Relaxed surfaces of InTe (I4/mcm)

Miller indices refer to the conventional cell with roughly a = 8.6 Å, c = 7.2 Å. A slab's termination, or an adsorbate's site, needn't be the most stable one. Unless it was free, the lattice is the bulk crystal's, which may come from another functional.

A (100) slab with O added as an adsorbate (8 In, 1 O and 8 Te atoms), relaxed in RPBE with the first 8 atoms held:
17
Lattice="7.3604 0 0 0 8.8852 0 0 0 21.9133" pbc="T T F"
Te 3.68 1.628 5.947
Te 0 7.257 5.947
In 1.84 0 7.366
In 5.52 0 7.366
In 1.84 4.443 7.86
In 5.52 4.443 7.86
Te 0 1.565 9.051
Te 3.68 7.32 9.051
Te 3.69 3.064 10.546
Te 0.01 6.106 10.611
In 1.9 0.117 11.808
In 5.509 0.103 11.786
In 1.893 4.605 12.21
In 5.491 4.603 12.205
O 0.015 1.151 12.876
Te 0.01 2.909 13.779
Te 3.697 6.063 13.835

A (100) slab (8 In and 8 Te atoms), relaxed in RPBE with the first 8 atoms held:
16
Lattice="7.3604 0 0 0 8.8852 0 0 0 21.9133" pbc="T T F"
Te 3.68 1.628 5.947
Te 0 7.257 5.947
In 1.84 0 7.366
In 5.52 0 7.366
In 1.84 4.443 7.86
In 5.52 4.443 7.86
Te 0 1.565 9.051
Te 3.68 7.32 9.051
Te 7.288 5.96 10.389
Te 3.607 2.914 10.538
In 5.042 8.425 11.677
In 0.871 0.444 11.973
In 5.492 4.43 12.103
In 1.823 4.592 12.101
Te 3.714 6.176 13.542
Te 0.027 3.09 13.733

A (100) slab with CO added as an adsorbate (1 C, 8 In, 1 O and 8 Te atoms), relaxed in RPBE with the first 8 atoms held:
18
Lattice="7.3604 0 0 0 8.8852 0 0 0 21.9133" pbc="T T F"
Te 3.68 1.628 5.947
Te 0 7.257 5.947
In 1.84 0 7.366
In 5.52 0 7.366
In 1.84 4.443 7.86
In 5.52 4.443 7.86
Te 0 1.565 9.051
Te 3.68 7.32 9.051
Te 0.069 5.96 10.391
Te 3.75 2.913 10.535
In 2.322 8.432 11.683
In 6.482 0.439 11.966
In 1.866 4.429 12.103
In 5.533 4.589 12.099
Te 3.645 6.173 13.543
Te 7.33 3.086 13.73
C 3.59 1.476 16.153
O 3.58 1.64 17.281

A (110) slab (12 In and 12 Te atoms), relaxed in r2SCAN+rVV10 with the first 12 atoms held:
24
Lattice="6.9734 0 0 -3.2991 6.1436 0 0 0 32.2942" pbc="T T F"
Te 4.405 1.536 12.349
In 0.919 1.536 13.155
In 2.756 4.608 13.155
Te -0.731 4.608 13.961
In 3.487 0 16.147
Te 6.282 0.414 16.147
Te 2.529 2.658 16.147
In -1.65 3.072 16.147
Te -0.731 4.608 18.334
In 0.919 1.536 19.139
In 2.756 4.608 19.139
Te 4.405 1.536 19.945
In 0.919 1.536 7.582
Te 4.405 1.536 7.955
In 5.255 3.078 10.132
In 0.256 6.137 10.132
Te 1.097 3.445 10.166
Te -2.559 5.77 10.166
Te 1.097 3.445 22.128
Te -2.559 5.77 22.128
In 5.255 3.078 22.162
In 0.256 6.137 22.162
Te 4.405 1.536 24.34
In 0.919 1.536 24.712

A (100) slab (12 In and 12 Te atoms), relaxed in r2SCAN+rVV10 with the first 8 atoms held:
24
Lattice="7.1586 0 0 0 8.4637 0 0 0 25.8958" pbc="T T F"
Te 3.579 2.686 11.402
Te 0 5.778 11.402
In 1.79 0 12.948
In 5.369 0 12.948
In 1.79 4.232 12.948
In 5.369 4.232 12.948
Te 0 2.686 14.494
Te 3.579 5.778 14.494
Te 3.579 1.588 7.189
Te 0 6.875 7.189
In 1.79 0 8.623
In 5.369 0 8.623
In 1.79 4.232 8.913
In 5.369 4.232 8.913
Te 0 1.53 10.251
Te 3.579 6.934 10.251
Te 3.579 1.53 15.645
Te 0 6.934 15.645
In 1.79 4.232 16.983
In 5.369 4.232 16.983
In 1.79 0 17.273
In 5.369 0 17.273
Te 0 1.588 18.707
Te 3.579 6.875 18.707

A (211) slab (16 In and 16 Te atoms), relaxed in r2SCAN+rVV10 with the first 16 atoms held:
32
Lattice="6.9734 0 0 -1.4619 10.9883 0 0 0 26.0514" pbc="T T F"
In 6.055 1.971 10.516
In 5.324 7.466 10.516
Te 2.529 7.119 10.741
Te 2.568 2.41 11.192
Te -0.731 9.945 11.513
Te -0.692 5.236 11.964
In 3.487 4.889 12.189
In 2.756 10.384 12.189
In 1.65 2.313 13.862
In 0.919 7.807 13.862
Te 5.828 1.966 14.088
Te 4.405 8.246 14.538
Te 2.568 4.792 14.859
Te 2.607 0.084 15.31
In 6.055 5.231 15.535
In 5.324 10.725 15.535
Te 0.645 1.342 7.465
In 2.795 6.702 7.555
Te 4.646 4.183 7.836
Te -0.892 7.567 7.823
In 3.286 1.868 8.064
Te 2.905 10.36 8.612
In 0.587 4.664 8.799
In 0.101 10.016 8.79
In 4.549 2.539 17.252
In 3.574 8.174 17.262
Te 0.769 7.831 17.44
In 1.85 5.334 17.988
Te 0.491 3.02 18.216
Te 4.567 10.624 18.228
In 2.341 0.5 18.497
Te 4.491 5.861 18.586

A (521) slab (28 In and 28 Te atoms), relaxed in r2SCAN+rVV10 with the first 26 atoms held:
56
Lattice="12.293 0 0 -2.7008 13.5869 0 0 0 25.9413" pbc="T T F"
Te 8.987 1.371 10.594
Te 0.605 1.671 10.742
In 6.359 2.303 11.052
In -1.138 9.097 11.052
Te 8.135 11.016 11.096
In 9.486 3.868 11.819
Te 5.009 8.742 11.775
In 1.989 10.661 11.819
Te 2.947 4.5 12.129
Te 6.858 4.8 12.277
Te 4.796 0.558 12.631
In 0.319 5.432 12.587
In 5.115 12.226 12.587
Te -1.031 11.871 13.31
In 10.943 0.203 13.354
In 3.446 6.996 13.354
Te 9.2 7.628 13.665
Te 0.818 7.929 13.812
In 1.776 1.767 14.122
In 6.572 8.561 14.122
Te 11.049 3.687 14.166
Te 7.923 1.412 14.846
In 4.903 3.332 14.89
In 9.699 10.125 14.89
Te 3.16 10.757 15.2
Te 7.071 11.058 15.347
Te 8.296 12.968 7.173
Te 6.134 8.869 7.418
In 10.824 2.231 8.218
Te 4.756 2.632 8.749
In 1.066 4.144 8.661
In 3.742 9.392 8.675
In 6.601 11.333 8.701
Te 0.125 11.821 9.09
Te 3.94 12.107 9.223
Te 1.825 7.634 9.35
In -2.489 12.657 9.534
In 4.474 5.77 9.685
In 7.379 7.377 10.085
In 3.288 0.757 10.216
Te 11.048 5.613 10.255
Te 5.01 6.815 15.686
In 0.477 11.671 15.725
In 8.679 5.051 15.856
In -0.709 6.658 16.257
In 3.553 13.358 16.407
Te 1.94 4.794 16.592
Te 12.118 0.322 16.718
Te 3.64 0.607 16.851
In 9.457 1.096 17.24
Te -0.991 9.796 17.193
In 0.023 3.037 17.266
In 2.699 8.284 17.28
In 5.234 10.198 17.723
Te 9.924 3.56 18.524
Te 5.061 13.047 18.768

A (411) slab (24 In and 24 Te atoms), relaxed in r2SCAN+rVV10 with the first 20 atoms held:
48
Lattice="11.0851 0 0 -3.7032 11.722 0 0 0 26.3688" pbc="T T F"
Te -2.572 10.328 11.04
Te 4.362 1.566 11.116
Te 2.1 9.642 11.306
Te 9.034 0.88 11.382
In -1.156 4.33 11.704
In 4.387 4.33 11.704
In 1.156 1.781 12.691
In 6.698 1.781 12.691
Te 2.051 5.231 13.013
Te 5.282 8.191 13.09
Te 6.723 4.545 13.279
Te -1.131 7.505 13.355
In -0.236 10.955 13.678
In 5.307 10.955 13.678
In 2.075 8.406 14.664
In 7.618 8.406 14.664
Te 6.674 0.134 14.987
Te 9.905 3.094 15.063
Te 3.492 2.408 15.329
Te -3.442 11.17 15.252
Te 6.269 11.633 7.204
Te -0.147 10.869 7.425
In 4.753 3.043 8.092
In 9.65 2.313 8.497
In 1.3 0.21 8.66
In 6.226 0.161 8.869
Te 7.62 4.009 8.983
Te -0.319 6.558 9.207
Te 1.176 2.948 9.288
Te 4.425 5.954 9.405
In -0.278 9.294 9.738
In 5.462 9.686 9.807
In 2.043 6.836 10.668
In 7.588 6.92 10.756
In 4.417 5.816 15.613
In -1.123 5.9 15.701
In 6.543 3.05 16.561
In 1.197 3.442 16.631
Te 7.58 6.782 16.963
Te -0.256 9.788 17.081
Te 1.238 6.178 17.162
Te 4.385 8.727 17.386
In 9.482 0.853 17.499
In 3.322 0.804 17.709
In 2.355 10.423 17.872
In 7.251 9.693 18.277
Te 1.067 1.867 18.944
Te 5.736 1.103 19.165

A (201) slab (24 In and 24 Te atoms), relaxed in r2SCAN+rVV10 with the first 16 atoms held:
48
Lattice="8.4637 0 0 0 16.6317 0 0 0 24.2876" pbc="T T F"
Te 6.918 5.674 10.813
Te 5.778 13.99 10.813
In 0 8.001 11.233
In 4.232 8.001 11.233
In 0 16.317 11.233
In 4.232 16.317 11.233
Te 5.778 2.013 11.653
Te 6.918 10.329 11.653
Te 1.546 2.593 12.634
Te 2.686 10.909 12.634
In 0 4.92 13.055
In 4.232 4.92 13.055
In 0 13.236 13.055
In 4.232 13.236 13.055
Te 1.546 7.247 13.475
Te 2.686 15.563 13.475
Te 5.663 3.478 7.149
Te 7.033 11.793 7.149
Te 5.828 8.232 7.675
Te 6.867 16.548 7.675
In 8.326 6.236 7.762
In 4.37 14.551 7.762
In 4.744 5.854 8.256
In 7.951 14.17 8.256
Te 2.622 0.328 9.015
Te 1.609 8.644 9.015
In 8.038 2.54 9.19
In 4.658 10.856 9.19
In 4.163 2.641 9.369
In 0.069 10.957 9.369
Te 2.677 5.002 9.882
Te 1.555 13.318 9.882
Te 5.787 7.919 14.406
Te 6.909 16.235 14.406
In 8.394 1.965 14.918
In 4.301 10.281 14.918
In 3.806 2.065 15.097
In 0.426 10.381 15.097
Te 6.854 4.277 15.273
Te 5.841 12.593 15.273
In 3.72 7.067 16.032
In 0.512 15.383 16.032
In 0.138 6.686 16.526
In 4.094 15.002 16.526
Te 2.635 4.689 16.613
Te 1.596 13.005 16.613
Te 1.431 1.128 17.138
Te 2.801 9.444 17.138

A (512) slab (28 In and 28 Te atoms), relaxed in r2SCAN+rVV10 with the first 22 atoms held:
56
Lattice="12.293 0 0 -0.2128 13.8511 0 0 0 25.5755" pbc="T T F"
Te 7.71 9.209 10.876
Te 8.774 13.452 11.137
In 7.816 2.98 11.282
In 1.563 9.905 11.282
Te 0.392 13.284 11.426
Te 1.67 3.676 11.687
In 0.106 6.004 12.035
In 6.147 12.929 12.035
Te 4.796 1.406 12.382
Te 5.861 5.65 12.643
In 10.943 2.103 12.788
In 4.69 9.028 12.788
Te 9.772 5.481 12.932
Te 10.836 9.725 13.193
In 3.233 5.127 13.541
In 9.273 12.053 13.541
Te 1.67 7.455 13.888
Te 2.734 11.698 14.149
In 1.776 1.226 14.294
In 7.816 8.151 14.294
Te 6.645 11.53 14.438
Te 7.923 1.922 14.699
Te 10.673 13.203 7.265
Te 2.839 1.099 8.045
Te 6.53 1.109 8.028
In 9.208 1.342 8.213
In 7.203 11.937 8.407
Te 7.716 5.383 8.721
In 2.16 4.951 8.761
In 0.224 0.905 8.984
Te 10.915 3.203 9.293
In 4.777 3.201 9.522
Te 11.984 7.364 9.632
Te 3.349 7.629 9.729
In 10.721 11.103 9.811
In 5.987 7.146 9.944
Te 4.613 11.402 10.247
In 9.343 6.924 10.407
In 3.041 13.727 10.514
In 0.086 11.255 15.062
In 6.29 4.207 15.169
Te 10.807 13.58 15.329
In 9.645 3.985 15.631
In 4.911 0.027 15.764
Te -0.009 3.502 15.847
Te 3.649 3.767 15.943
In 10.856 7.929 16.053
Te 4.718 7.928 16.282
In 3.115 10.225 16.591
In 1.179 6.18 16.814
Te 7.916 5.748 16.854
In 8.217 13.045 17.168
In 6.424 9.789 17.362
Te 0.5 10.032 17.531
Te 9.102 10.022 17.548
Te 4.746 11.779 18.31

A (512) slab (28 In and 28 Te atoms), relaxed in r2SCAN+rVV10 with the first 20 atoms held:
56
Lattice="12.293 0 0 -0.2128 13.8511 0 0 0 25.1699" pbc="T T F"
Te 7.923 1.922 10.732
In 6.359 4.25 11.079
In 0.106 11.176 11.079
Te 10.836 13.503 11.426
Te 12.113 3.896 11.687
In 4.903 0.349 11.832
In 10.943 7.274 11.832
Te 3.732 3.727 11.977
Te 4.796 7.971 12.238
In 9.486 3.373 12.585
In 3.233 10.299 12.585
Te 7.923 5.701 12.932
Te 8.987 9.944 13.193
In 1.776 6.398 13.338
In 7.816 13.323 13.338
Te 0.605 9.776 13.482
Te 1.883 0.168 13.743
In 0.319 2.496 14.091
In 6.359 9.422 14.091
Te 4.796 11.75 14.438
Te 8.779 13.4 7.191
In 7.273 3.011 7.428
Te 1.654 3.652 7.695
Te 4.633 1.38 8.067
Te 5.878 5.594 8.646
In 6.388 13.493 8.554
Te 9.573 5.54 8.679
In 10.601 2.009 8.914
In -0.04 5.481 8.898
Te 10.901 9.708 9.167
In 5.312 8.947 9.287
In 3.268 5.064 9.501
In 9.353 11.994 9.55
Te 1.699 7.378 9.967
In 8.341 7.991 10.001
In 2.065 1.388 10.127
Te 2.745 11.633 10.195
Te 6.703 11.61 10.572
Te 6.016 2.062 14.598
Te 9.974 2.039 14.975
In 10.654 12.284 15.043
In 4.378 5.681 15.169
Te 11.019 6.294 15.203
In 3.365 1.678 15.62
In 9.451 8.607 15.669
In 7.407 4.725 15.883
Te 1.818 3.964 16.003
In 0.466 8.191 16.271
In 2.118 11.663 16.256
Te 3.145 8.132 16.491
Te 6.841 8.078 16.524
In 6.331 0.179 16.616
Te 8.086 12.291 17.103
Te 11.064 10.02 17.475
In 5.445 10.661 17.741
Te 3.94 0.272 17.979

A (501) slab (28 In and 28 Te atoms), relaxed in r2SCAN+rVV10 with the first 24 atoms held:
56
Lattice="8.4637 0 0 -4.2319 18.3899 0 0 0 27.233" pbc="T T F"
Te 5.778 1.592 11.288
In 0 7.172 11.557
In 4.232 7.172 11.557
Te -2.686 12.753 11.826
Te -1.546 16.499 12.112
In 0 3.689 12.381
In 4.232 3.689 12.381
Te 2.686 9.27 12.65
Te 1.546 13.015 12.936
In 0 0.206 13.205
In 4.232 0.206 13.205
Te 5.778 5.787 13.474
Te -1.546 9.532 13.759
In 0 15.113 14.028
In 4.232 15.113 14.028
Te 2.686 2.303 14.297
Te 1.546 6.049 14.583
In 0 11.63 14.852
In 4.232 11.63 14.852
Te 1.546 17.21 15.121
Te 6.918 2.566 15.407
In 0 8.146 15.676
In 4.232 8.146 15.676
Te -1.546 13.727 15.945
Te 6.978 0.497 7.232
Te -2.736 15.286 7.916
In 4.46 3.381 8.47
In -0.472 2.486 8.868
Te 2.62 11.935 8.865
In -4.016 17.475 9.012
Te 7.033 4.96 9.228
In 0.452 17.772 9.167
Te 5.789 8.488 9.651
In 4.134 14.03 9.864
In -0.301 14.532 9.902
Te 1.665 1.243 10.119
Te 2.66 5.062 10.484
In 4.289 10.598 10.678
In 0.161 10.849 10.881
Te 2.797 16.268 11.014
Te -2.797 17.441 16.218
In 4.071 4.47 16.352
In -0.057 4.721 16.555
Te 1.571 10.257 16.749
Te 2.567 14.076 17.114
In 4.533 0.786 17.331
In 0.098 1.289 17.369
Te -1.557 6.831 17.582
Te 5.663 10.359 18.005
In -0.452 15.937 18.066
In 4.016 16.234 18.221
Te 1.612 3.383 18.368
In 4.704 12.832 18.365
In -0.228 11.938 18.763
Te 6.968 0.033 19.317
Te -2.746 14.822 20.001

A (321) slab (20 In and 20 Te atoms), relaxed in r2SCAN+rVV10 with the first 16 atoms held:
40
Lattice="6.9734 0 0 2.2124 16.4839 0 0 0 25.1061" pbc="T T F"
Te 4.82 14.404 10.73
In 0.919 5.777 10.88
In 2.025 14.019 10.88
Te 2.568 2.622 11.244
Te 4.405 6.069 11.631
In 6.055 2.915 11.995
In 7.161 11.157 11.995
Te 4.366 10.771 12.146
Te 8.119 8.68 12.96
In 4.218 0.052 13.111
In 5.324 8.294 13.111
Te 8.08 13.381 13.475
Te 0.731 0.345 13.862
In 3.487 5.432 14.226
In 4.593 13.674 14.226
Te 0.692 5.047 14.376
Te 2.494 0.975 7.175
Te 2.545 5.738 7.754
In 6.346 14.763 7.808
Te 6.275 3.62 8.503
In 5.178 6.149 8.477
In 3.485 3.174 8.591
Te 6.493 8.502 8.692
In 4.592 11 8.955
Te 7.985 11.835 9.41
In 2.443 8.594 9.621
In 1.614 0.427 9.759
Te 8.011 16.474 9.95
Te 4.474 2.976 15.156
In 1.685 2.54 15.347
In 3.068 10.857 15.486
Te 4.499 7.616 15.696
In 7.893 8.451 16.151
Te 5.992 10.949 16.414
In 9 16.277 16.515
In 7.307 13.302 16.629
Te 6.21 15.831 16.604
In 6.139 4.688 17.298
Te 2.966 13.713 17.352
Te 0.805 1.992 17.931

A (312) slab (20 In and 20 Te atoms), relaxed in r2SCAN+rVV10 with the first 14 atoms held:
40
Lattice="6.9734 0 0 0.3752 17.1536 0 0 0 25.0573" pbc="T T F"
Te 2.568 3.638 10.963
Te 6.282 6.56 11.168
In 3.487 6.264 11.457
In 7.161 14.841 11.457
Te 4.366 14.545 11.746
Te 0.731 0.313 11.951
In 4.218 0.875 12.529
In 0.919 9.452 12.529
Te 4.405 10.015 13.106
Te 1.145 12.937 13.312
In 1.65 4.064 13.6
In 5.324 12.641 13.6
Te 5.828 3.767 13.889
Te 2.568 6.69 14.095
Te 0.641 1.797 7.394
Te 4.452 4.772 7.456
In 3.322 2.374 7.763
In 1.523 5.453 8.221
In 4.603 13.48 8.696
Te 0.938 14.41 8.81
Te 4.338 0.149 9.051
In 1.908 17.019 9.206
Te 6.519 11.078 9.285
Te 2.541 8.223 9.629
In 6.126 3.383 9.987
In 5.186 8.918 10.187
In 2.384 11.726 10.35
In 3.128 15.755 14.707
In 6.924 1.41 14.87
In 5.984 6.945 15.07
Te 2.596 2.105 15.428
Te 5.966 16.404 15.773
In 3.604 10.462 15.851
Te 0.799 10.179 16.006
Te 4.574 13.071 16.248
In 0.908 14.002 16.362
In 3.614 4.875 16.837
In 1.814 7.954 17.294
Te 0.684 5.556 17.601
Te 4.495 8.53 17.663
